Relaxed structures: Fm-3m LaBi(100) on I4/mmm NbPd3(101)

6 cells of LaBi(100) on 8 of NbPd3(101), with [01-3] along [15-1]; the film is strained by +4.6% and +0.5% in the plane and −0.5% along its normal. The learned potential PET-MAD placed the film on the substrate, for up to three pairs of terminations. DFT then relaxed up to 6 Å on each side of the interface, with the rest of the substrate held and the rest of the film rigid, and the same atoms of each slab alone.

The strained slab of Fm-3m LaBi(100) alone (24 Bi and 24 La atoms), relaxed in r2SCAN+rVV10:
48
Lattice="9.7408 -4.4471 0 1.9482 13.3413 0 0 0 23.04" pbc="T T F"
Bi 8.146 -1.314 6.544
Bi 1.328 -0.573 6.544
Bi 5.224 2.392 6.544
Bi 9.12 5.357 6.544
Bi 2.302 6.098 6.544
Bi 6.198 9.063 6.544
La 4.737 -0.943 6.708
La 8.633 2.021 6.708
La 1.815 2.763 6.708
La 5.711 5.727 6.708
La 9.607 8.692 6.708
La 2.789 9.433 6.708
La 8.148 -1.316 9.854
Bi 4.739 -0.946 9.922
La 1.329 -0.575 9.854
Bi 8.635 2.019 9.922
La 5.226 2.39 9.854
Bi 1.816 2.76 9.922
La 9.122 5.355 9.854
Bi 5.713 5.725 9.922
La 2.304 6.096 9.854
Bi 9.609 8.69 9.922
La 6.2 9.06 9.854
Bi 2.791 9.431 9.922
Bi 8.147 -1.32 13.145
Bi 1.329 -0.579 13.145
Bi 5.225 2.386 13.145
Bi 9.122 5.351 13.145
Bi 2.303 6.092 13.145
Bi 6.199 9.057 13.145
La 4.744 -0.949 13.223
La 8.64 2.016 13.223
La 1.822 2.757 13.223
La 5.718 5.722 13.223
La 9.614 8.687 13.223
La 2.796 9.428 13.223
La 8.147 -1.316 16.331
La 1.328 -0.575 16.331
La 5.224 2.39 16.331
La 9.121 5.354 16.331
La 2.302 6.095 16.331
La 6.199 9.06 16.331
Bi 4.742 -0.947 16.487
Bi 8.638 2.018 16.487
Bi 1.819 2.759 16.487
Bi 5.716 5.724 16.487
Bi 9.612 8.689 16.487
Bi 2.793 9.43 16.487

The interface (24 Bi, 24 La, 32 Nb and 96 Pd atoms), relaxed in r2SCAN+rVV10:
176
Lattice="9.7408 -4.4471 0 1.9482 13.3413 0 0 0 38.4" pbc="T T F"
Pd 3.894 -0.721 6.789
Pd 7.79 -0.721 6.789
Pd 1.945 3.726 6.789
Pd 5.842 3.726 6.789
Pd 9.738 3.726 6.789
Pd 3.894 8.173 6.789
Pd 7.79 8.173 6.789
Pd 1.945 12.62 6.789
Nb 5.84 -2.327 7.758
Nb 9.736 -2.327 7.758
Nb 3.892 2.12 7.758
Nb 7.788 2.12 7.758
Nb 1.944 6.567 7.758
Nb 5.84 6.567 7.758
Nb 9.736 6.567 7.758
Nb 3.892 11.014 7.758
Pd 1.946 0.327 8.397
Pd 5.843 0.327 8.397
Pd 9.739 0.327 8.397
Pd 3.894 4.774 8.397
Pd 7.791 4.774 8.397
Pd 1.946 9.221 8.397
Pd 5.843 9.221 8.397
Pd 9.739 9.221 8.397
Pd 3.893 -1.502 9.38
Pd 7.789 -1.502 9.38
Pd 1.945 2.945 9.38
Pd 5.841 2.945 9.38
Pd 9.737 2.945 9.38
Pd 3.893 7.392 9.38
Pd 7.789 7.392 9.38
Pd 1.945 11.839 9.38
Pd 9.74 -3.315 10.238
Pd 3.896 1.132 10.238
Pd 7.792 1.132 10.238
Pd 1.948 5.579 10.238
Pd 5.844 5.579 10.238
Pd 9.74 5.579 10.238
Pd 3.896 10.026 10.238
Pd 7.792 10.026 10.238
Nb 1.948 -0.66 11.148
Nb 5.844 -0.66 11.148
Nb 9.74 -0.66 11.148
Nb 3.896 3.787 11.148
Nb 7.792 3.787 11.148
Nb 1.948 8.234 11.148
Nb 5.844 8.234 11.148
Nb 9.74 8.234 11.148
Pd 7.793 -2.47 11.978
Pd 1.948 1.977 11.978
Pd 5.844 1.977 11.978
Pd 9.741 1.977 11.978
Pd 3.896 6.424 11.978
Pd 7.793 6.424 11.978
Pd 1.948 10.871 11.978
Pd 5.844 10.871 11.978
Pd 9.741 -4.267 12.853
Pd 3.896 0.18 12.853
Pd 7.793 0.18 12.853
Pd 1.948 4.627 12.853
Pd 5.844 4.627 12.853
Pd 9.741 4.627 12.853
Pd 3.896 9.074 12.853
Pd 7.793 9.074 12.853
Pd 5.844 -1.617 13.729
Pd 9.741 -1.617 13.729
Pd 3.896 2.83 13.729
Pd 7.793 2.83 13.729
Pd 1.948 7.277 13.729
Pd 5.844 7.277 13.729
Pd 9.741 7.277 13.729
Pd 3.896 11.724 13.729
Nb 7.787 -3.422 14.62
Nb 1.935 1.022 14.612
Nb 5.845 1.021 14.611
Nb 9.731 1.028 14.594
Nb 3.907 5.462 14.593
Nb 7.805 5.476 14.616
Nb 1.945 9.919 14.609
Nb 5.856 9.923 14.621
Pd 3.884 -0.796 15.493
Pd 7.784 -0.79 15.485
Pd 1.929 3.648 15.473
Pd 5.876 3.648 15.491
Pd 9.745 3.666 15.481
Pd 3.906 8.106 15.477
Pd 7.81 8.111 15.49
Pd 1.93 12.55 15.493
Pd 9.713 -2.581 16.338
Pd 3.89 1.845 16.291
Pd 7.81 1.859 16.344
Pd 1.943 6.293 16.305
Pd 5.888 6.301 16.325
Pd 3.892 10.742 16.301
Pd 5.845 -2.595 16.37
Pd 9.746 6.297 16.375
Pd 3.908 4.521 17.121
Pd 1.909 0.056 17.201
Pd 5.834 0.092 17.193
Pd 9.727 0.088 17.192
Pd 7.836 4.526 17.242
Pd 1.955 8.956 17.214
Pd 5.875 8.96 17.223
Pd 9.737 8.983 17.248
Nb 3.928 7.184 18.019
Nb 3.869 -1.726 18.138
Nb 7.753 -1.71 18.131
Nb 1.908 2.713 18.092
Nb 5.856 2.696 18.111
Nb 9.78 2.724 18.091
Nb 7.837 7.169 18.11
Nb 1.954 11.616 18.139
Pd 3.788 1.061 18.885
Pd 5.903 5.345 18.928
Pd 1.929 5.369 18.905
Pd 3.921 9.841 18.925
Pd 9.729 -3.518 19.001
Pd 7.8 0.91 18.971
Pd 9.794 5.392 19.053
Pd 7.785 9.953 19.052
Pd 9.727 -0.882 19.716
Pd 3.913 3.627 19.704
Pd 1.997 -0.898 19.807
Pd 5.637 -0.667 19.822
Pd 7.878 3.481 19.777
Pd 2.062 7.911 19.798
Pd 5.875 7.914 19.794
Pd 9.668 8.004 19.844
Bi 3.97 6.022 21.008
La 10.275 1.493 21.649
Bi 7.026 1.691 21.66
La 7.435 5.514 21.652
La 7.101 -1.697 21.842
La 3.747 1.971 21.794
Bi 10.626 4.933 21.78
Bi 7.797 8.703 21.797
La 4.36 9.291 21.786
La 1.875 12.571 21.762
Bi 3.692 -1.166 21.939
Bi 0.567 2.427 22.007
Bi 10.515 1.528 25.033
La 7.101 1.891 25.032
La 10.911 4.866 25.047
Bi 7.48 5.241 25.03
La 10.065 -1.826 25.14
Bi 6.656 -1.454 25.122
La 3.224 -1.071 25.111
Bi 3.736 2.297 25.107
La 4.128 5.619 25.08
Bi 11.474 8.174 25.099
La 8.04 8.566 25.063
Bi 4.591 8.94 25.078
Bi 9.996 -1.808 28.324
Bi 3.177 -1.066 28.324
Bi 7.073 1.898 28.324
Bi 10.97 4.863 28.324
Bi 4.151 5.604 28.324
Bi 8.047 8.569 28.324
La 6.592 -1.437 28.401
La 10.488 1.528 28.401
La 3.67 2.269 28.401
La 7.566 5.234 28.401
La 11.462 8.199 28.401
La 4.644 8.94 28.401
La 9.995 -1.804 31.51
La 3.176 -1.063 31.51
La 7.073 1.902 31.51
La 10.969 4.866 31.51
La 4.15 5.608 31.51
La 8.047 8.572 31.51
Bi 6.59 -1.434 31.665
Bi 10.486 1.53 31.665
Bi 3.667 2.271 31.665
Bi 7.564 5.236 31.665
Bi 11.46 8.201 31.665
Bi 4.641 8.942 31.665

The interface (24 Bi, 24 La, 32 Nb and 96 Pd atoms), relaxed in r2SCAN+rVV10:
176
Lattice="9.7408 -4.4471 0 1.9482 13.3413 0 0 0 38.4" pbc="T T F"
Pd 1.945 0.257 6.698
Pd 5.841 0.257 6.698
Pd 9.738 0.257 6.698
Pd 3.893 4.704 6.698
Pd 7.79 4.704 6.698
Pd 1.945 9.151 6.698
Pd 5.841 9.151 6.698
Pd 9.738 9.151 6.698
Pd 3.895 -1.514 7.443
Pd 7.791 -1.514 7.443
Pd 1.946 2.933 7.443
Pd 5.843 2.934 7.443
Pd 9.739 2.933 7.443
Pd 3.895 7.381 7.443
Pd 7.791 7.381 7.443
Pd 1.946 11.828 7.443
Pd 9.739 -3.294 8.338
Pd 3.895 1.153 8.338
Pd 7.791 1.153 8.338
Pd 1.947 5.6 8.338
Pd 5.843 5.6 8.338
Pd 9.739 5.6 8.338
Pd 3.895 10.047 8.338
Pd 7.791 10.047 8.338
Nb 1.946 -0.667 9.076
Nb 5.842 -0.667 9.076
Nb 9.738 -0.667 9.076
Nb 3.894 3.78 9.076
Nb 7.79 3.78 9.076
Nb 1.946 8.227 9.076
Nb 5.842 8.227 9.076
Nb 9.738 8.227 9.076
Pd 7.791 -2.473 10.077
Pd 1.947 1.974 10.077
Pd 5.843 1.974 10.077
Pd 9.739 1.974 10.077
Pd 3.895 6.421 10.077
Pd 7.791 6.421 10.077
Pd 1.947 10.868 10.077
Pd 5.843 10.868 10.077
Pd 9.738 -4.257 10.924
Pd 3.894 0.19 10.924
Pd 7.79 0.19 10.924
Pd 1.946 4.637 10.924
Pd 5.842 4.637 10.924
Pd 9.738 4.637 10.924
Pd 3.894 9.084 10.924
Pd 7.79 9.084 10.924
Pd 5.844 -1.617 11.775
Pd 9.741 -1.617 11.775
Pd 3.896 2.83 11.775
Pd 7.793 2.83 11.775
Pd 1.948 7.277 11.775
Pd 5.844 7.277 11.775
Pd 9.741 7.277 11.775
Pd 3.896 11.724 11.775
Nb 7.793 -3.414 12.651
Nb 1.948 1.033 12.651
Nb 5.844 1.033 12.651
Nb 9.741 1.033 12.651
Nb 3.896 5.481 12.651
Nb 7.793 5.481 12.651
Nb 1.948 9.928 12.651
Nb 5.844 9.928 12.651
Pd 3.896 -0.763 13.527
Pd 7.793 -0.763 13.527
Pd 1.948 3.684 13.527
Pd 5.844 3.684 13.527
Pd 9.741 3.684 13.527
Pd 3.896 8.131 13.527
Pd 7.793 8.131 13.527
Pd 1.948 12.578 13.527
Pd 5.864 -2.562 14.379
Pd 9.708 -2.565 14.406
Pd 3.916 1.894 14.402
Pd 7.779 1.887 14.383
Pd 1.929 6.339 14.388
Pd 5.868 6.343 14.398
Pd 9.73 6.338 14.357
Pd 3.904 10.789 14.407
Pd 1.948 0.121 15.227
Pd 3.902 4.554 15.245
Pd 1.933 8.996 15.245
Pd 5.853 0.065 15.3
Pd 9.714 0.093 15.259
Pd 7.802 4.532 15.286
Pd 5.879 8.995 15.263
Pd 9.738 8.961 15.311
Nb 1.924 2.724 16.093
Nb 9.696 2.735 16.142
Nb 3.89 7.175 16.095
Nb 3.968 -1.729 16.165
Nb 7.774 -1.724 16.182
Nb 5.889 2.74 16.166
Nb 7.839 7.194 16.173
Nb 1.896 11.621 16.152
Pd 9.706 -3.502 17.046
Pd 3.933 0.91 16.994
Pd 7.754 0.957 17.023
Pd 1.91 5.365 16.975
Pd 5.885 5.352 17
Pd 9.731 5.434 16.977
Pd 3.909 9.793 16.974
Pd 7.852 9.865 17.032
Pd 3.885 12.408 17.701
Pd 3.896 3.511 17.791
Pd 5.859 7.945 17.848
Pd 1.929 8.005 17.845
Pd 9.683 -0.878 17.878
Pd 7.766 3.487 18.1
Pd 5.907 -0.953 18.173
Pd 9.894 7.946 18.233
Pd 1.984 1.87 18.742
Pd 3.854 6.14 18.658
Pd 9.817 1.829 18.852
Pd 7.733 6.162 18.909
Pd 2.176 10.64 18.949
Pd 5.77 10.585 18.866
Pd 5.665 1.695 18.983
Pd 7.9 -2.728 19.11
Nb 3.627 -0.169 19.444
Nb 9.838 4.667 19.419
Nb 3.919 8.607 19.42
Nb 7.759 8.843 19.406
Nb 7.877 0.225 19.545
Nb 5.655 4.348 19.511
Nb 1.891 4.371 19.506
Nb 0.451 0.048 19.659
Bi 9.441 -1.639 21.378
Bi 3.726 5.954 21.493
Bi 6.669 2.171 21.646
La 5.795 -1.229 21.656
La 3.368 2.507 21.738
La 10.033 1.74 21.906
La 10.435 8.315 21.883
Bi 2.264 -0.551 21.956
La 7.1 5.606 21.968
La 3.926 9.584 21.963
Bi 7.184 8.889 22.128
Bi 10.337 4.981 22.154
La 9.362 -1.522 25.118
Bi 5.97 -1.1 25.102
La 6.454 2.195 25.128
Bi 3.053 2.63 25.114
La 3.561 5.928 25.147
La 2.552 -0.714 25.187
Bi 9.873 1.788 25.192
Bi 6.918 5.541 25.24
Bi 10.82 8.524 25.193
Bi 4.002 9.275 25.229
La 10.342 5.181 25.273
La 7.417 8.904 25.259
Bi 9.371 -1.487 28.435
Bi 2.552 -0.746 28.435
Bi 6.449 2.219 28.435
Bi 10.345 5.183 28.435
Bi 3.526 5.925 28.435
Bi 7.423 8.889 28.435
La 5.967 -1.116 28.513
La 9.864 1.849 28.513
La 3.045 2.59 28.513
La 6.941 5.555 28.513
La 10.838 8.519 28.513
La 4.019 9.26 28.513
La 9.37 -1.484 31.621
La 2.551 -0.743 31.621
La 6.448 2.222 31.621
La 10.344 5.187 31.621
La 3.526 5.928 31.621
La 7.422 8.893 31.621
Bi 5.965 -1.114 31.777
Bi 9.861 1.851 31.777
Bi 3.043 2.592 31.777
Bi 6.939 5.557 31.777
Bi 10.835 8.521 31.777
Bi 4.017 9.262 31.777
